Monoclinic FrAgCu2TeSe from first principles

This crystal was modelled from FrAgCu2Se2 (C2/m; itself a constructed crystal) by making a 2 + 2 superlattice of Se and Te (001) planes (on the ordered crystal's own axes).

The geometry is from r2SCAN (our DFT code, 500 eV cutoff) under symmetry constraints. Single-point runs followed with the hybrid HSE06 (VASP). Values from PBEsol (our DFT code) follow a separate relaxation.

Computing times, on virtual CPUs of a shared AMD EPYC server
Method | k-points | One run
r2SCAN (our DFT code) | 5×5×2 | 66 s on 2 CPUs
PBEsol (our DFT code) | 5×5×2 | 1.8 min on 1 CPU
TASK (VASP) | 5×5×2 | not given
HSE06 (VASP) | 3×3×1 | not given
One run is the wall time to compute the 12-atom cell from scratch, at fixed geometry with those k-points, plus any analysis of its bands, orbitals and charges, which differs between methods.

Spin-orbit coupling is left out of the properties listed below, though the crystal holds Te.

data_FrAgCu2TeSe
_symmetry_space_group_name_H-M 'C2/m'
_symmetry_Int_Tables_number 12
_cell_length_a 9.996
_cell_length_b 5.338
_cell_length_c 15.599
_cell_angle_alpha 90
_cell_angle_beta 91
_cell_angle_gamma 90
loop_
_atom_site_label
_atom_site_fract_x
_atom_site_fract_y
_atom_site_fract_z
Cu1 0.25 0.25 0.5
Cu2 0.25 0.25 0
Te1 0.3173 0 0.6261
Se1 0.3176 0 0.1109
Ag1 0 0.5 0.5
Ag2 0 0.5 0
Fr1 0.0004 0 0.7673

Property | Method and value
Band gap (eV) | r2SCAN gives 1.59, HSE06 gives 2.39, PBEsol gives 1.28
Formation energy (eV/atom) | r2SCAN gives −0.425, PBEsol gives −0.275
Volume per atom (Å³) | r2SCAN gives 34.68, PBEsol gives 33.00
Mean static permittivity | r2SCAN gives 6.8
Bulk modulus (GPa) | PBEsol gives 17
Harmonic-mean electron mass (m_e) | r2SCAN gives 0.489, PBEsol gives 0.457

In r2SCAN the gap is nearly direct in this ordered cell; the valence edge is mainly Cu d and Te p; the conduction edge is mainly Cu p and Ag p.

At 0 K, r2SCAN finds no imaginary vibration at the zone centre, though the machine-learned potential PET-MAD-S 1.6+D3(BJ) finds almost no stiffness against one strain.